Relaxed surfaces of Be2CuBS4 (Pmn21)

Miller indices refer to the conventional cell with roughly a = 6.8 Å, b = 5.9 Å, c = 5.6 Å. A slab's termination, or an adsorbate's site, needn't be the most stable one. Unless it was free, the lattice is the bulk crystal's, which may come from another functional.

A (010) slab (4 B, 8 Be, 4 Cu and 16 S atoms), relaxed in r2SCAN+rVV10:
32
Lattice="5.6438 0 0 0 6.9105 0 0 0 24.1674" pbc="T T F"
S 3.212 0 6.934
S 3.77 3.455 7.366
Cu 5.314 0 7.548
B 5.508 3.455 7.838
Be 2.927 1.631 8.099
Be 2.927 5.28 8.099
S 0.732 1.874 8.166
S 0.732 5.037 8.166
S 3.561 1.57 10.144
S 3.561 5.341 10.144
Be 0.025 1.715 10.204
Be 0.025 5.196 10.204
S 0.925 0 10.948
B 2.882 0 11.021
Cu 2.823 3.455 11.153
S 0.6 3.455 11.272
S 3.422 0 12.896
Cu 0.001 0 13.014
B 0.06 3.455 13.146
S 3.747 3.455 13.219
Be 2.847 1.741 13.964
S 0.739 1.886 14.024
S 0.739 5.025 14.024
Be 2.847 5.17 13.964
S 3.554 1.581 16.002
S 3.554 5.329 16.002
Be 0.105 1.825 16.068
Be 0.105 5.086 16.068
B 2.686 0 16.33
Cu 2.492 3.455 16.62
S 0.948 0 16.801
S 0.39 3.455 17.233

A (010) slab (4 B, 8 Be, 4 Cu and 16 S atoms), relaxed in r2SCAN+rVV10:
32
Lattice="5.6438 0 0 0 6.9105 0 0 0 23.8378" pbc="T T F"
S 3.539 1.568 7.008
S 3.539 5.342 7.008
Be 5.418 1.67 7.612
Be 5.418 5.24 7.612
S 0.926 0 7.701
B 2.915 0 7.884
Cu 2.83 3.455 8.049
S 0.607 3.455 8.235
Cu 0.001 0 9.806
S 3.393 0 9.81
B 0.036 3.455 10.104
S 3.733 3.455 10.171
Be 2.857 1.718 10.907
S 0.73 1.874 10.942
S 0.73 5.036 10.942
Be 2.857 5.192 10.907
S 3.552 1.581 12.896
Be 0.035 1.737 12.93
Be 0.035 5.174 12.93
S 3.552 5.329 12.896
S 0.911 0 13.667
B 2.858 0 13.734
S 0.571 3.455 14.028
Cu 2.823 3.455 14.032
S 3.429 0 15.603
Cu 0.009 0 15.789
B 0.093 3.455 15.954
S 3.748 3.455 16.137
Be 2.596 1.785 16.226
Be 2.596 5.125 16.226
S 0.717 1.887 16.829
S 0.717 5.024 16.829

A (100) slab (4 B, 8 Be, 4 Cu and 16 S atoms), relaxed in r2SCAN+rVV10 with the first 16 atoms held:
32
Lattice="5.6438 0 0 0 5.817 0 0 0 26.3975" pbc="T T F"
S 0.705 1.94 10.525
Be 2.821 1.903 10.697
Be 5.643 3.914 10.682
S 3.527 3.877 10.854
S 3.382 0.803 12.417
Cu 5.611 0.927 12.417
S 0.882 4.67 12.417
B 2.833 4.759 12.417
S 3.527 3.877 13.98
Be 2.821 1.903 14.137
Be 5.643 3.914 14.152
S 0.705 1.94 14.309
B 0.011 1.058 15.872
S 3.704 1.147 15.872
Cu 2.789 4.89 15.872
S 0.56 5.014 15.872
S 3.516 3.988 6.825
S 0.704 1.962 7.367
Be 5.317 3.745 7.581
Be 2.702 2.419 7.682
Cu 2.829 4.811 8.845
B 0.012 1.088 8.937
S 0.568 5.026 8.947
S 3.686 1.128 8.955
S 0.699 1.951 17.427
Be 2.809 1.885 17.642
Be 0.025 3.936 17.632
S 3.541 3.849 17.801
B 2.595 5.024 18.871
Cu 5.429 0.65 18.984
S 3.285 0.809 19.382
S 0.909 4.605 19.384

A (110) slab (6 B, 12 Be, 6 Cu and 24 S atoms), relaxed in r2SCAN+rVV10:
48
Lattice="5.6438 0 0 0 9.0328 0 0 0 26.6836" pbc="T T F"
S 0.502 2.181 7.133
Cu 2.634 1.849 7.468
S 3.577 8.888 7.467
Be 5.457 0.443 7.887
S 0.714 5.118 8.195
B 0.066 3.35 8.569
S 3.715 3.387 8.637
Be 2.666 5.097 8.678
S 0.923 8.26 9.088
B 2.874 8.381 9.15
Be 0.045 6.455 9.639
S 3.582 6.627 9.566
S 0.719 2.714 10.285
Be 2.831 2.53 10.356
S 3.402 0.526 10.624
Cu 5.641 0.585 10.659
Cu 2.817 5.782 11.523
S 0.583 5.865 11.613
Be 0.023 3.844 11.89
S 3.55 3.682 11.972
Be 2.841 8.951 12.567
S 0.72 8.839 12.684
B 0.032 7.074 13.026
S 3.724 7.132 13.098
S 0.902 3.004 13.586
B 2.854 3.062 13.658
S 3.542 1.297 14
Be 0.019 1.185 14.116
S 0.728 6.453 14.712
Be 2.845 6.292 14.793
S 3.405 4.271 15.071
Cu 5.639 4.354 15.16
Cu 2.819 0.518 16.024
S 0.58 0.577 16.06
Be 0.009 7.605 16.328
S 3.541 7.422 16.399
Be 2.867 3.68 17.045
S 0.76 3.509 17.118
B 0.052 1.754 17.534
S 3.745 1.876 17.596
Be 5.488 5.039 18.005
S 0.893 6.748 18.047
B 2.887 6.785 18.115
S 3.536 5.017 18.489
Be 2.635 0.66 18.796
S 0.755 1.248 19.216
Cu 5.455 8.286 19.215
S 3.324 7.955 19.55

A (120) slab (8 B, 16 Be, 8 Cu and 32 S atoms), relaxed in r2SCAN+rVV10:
64
Lattice="5.6438 0 0 0 14.9952 0 0 0 24.2538" pbc="T T F"
S 3.8 1.264 7.139
S 0.752 3.059 7.222
B 5.562 1.481 7.606
S 3.576 7.007 7.619
Be 2.718 2.863 7.764
S 0.516 9.331 8.014
S 3.245 12.934 8.059
Be 5.449 7.462 8.209
Cu 2.653 8.924 8.25
S 0.756 0.136 8.492
Be 2.963 14.848 8.527
Cu 5.339 13.18 8.631
S 3.603 4.203 8.933
Be 0.053 4.047 9.02
S 0.929 5.909 8.951
B 2.877 6.027 9.071
B 0.027 9.979 9.74
S 3.713 10.044 9.836
Be 2.853 11.955 9.804
S 0.721 11.762 9.995
S 3.565 0.655 10.42
Be 0.03 0.814 10.426
Cu 2.841 2.798 10.533
S 0.602 2.844 10.679
S 3.399 6.702 10.82
Cu 5.639 6.728 10.866
Be 2.828 8.735 11.192
S 0.712 8.871 11.179
S 3.54 12.79 11.682
Be 0.016 12.632 11.758
S 0.914 14.546 11.805
B 2.876 14.569 11.864
B 0.054 3.611 12.39
S 3.736 3.633 12.449
Be 2.838 5.548 12.496
S 0.718 5.389 12.572
S 3.534 9.308 13.075
Be 0.006 9.445 13.061
S 0.577 11.477 13.434
Cu 2.818 11.452 13.388
S 3.424 0.341 13.575
Cu 0.019 0.386 13.721
Be 2.852 2.37 13.828
S 0.743 2.53 13.834
S 3.543 6.418 14.258
Be 0.031 6.225 14.45
S 0.891 8.136 14.418
B 2.849 8.2 14.514
B 0.056 12.153 15.183
Be 2.875 14.133 15.234
S 3.751 12.271 15.303
S 0.781 13.977 15.321
Cu 2.517 5 15.623
Be 0.142 3.331 15.727
S 3.578 3.049 15.762
Cu 5.475 9.256 16.004
Be 2.627 10.718 16.045
S 0.423 5.246 16.195
S 3.338 8.849 16.239
Be 5.54 0.321 16.49
B 2.74 1.704 16.648
S 0.754 11.173 16.635
S 3.574 0.125 17.031
S 0.978 1.921 17.114
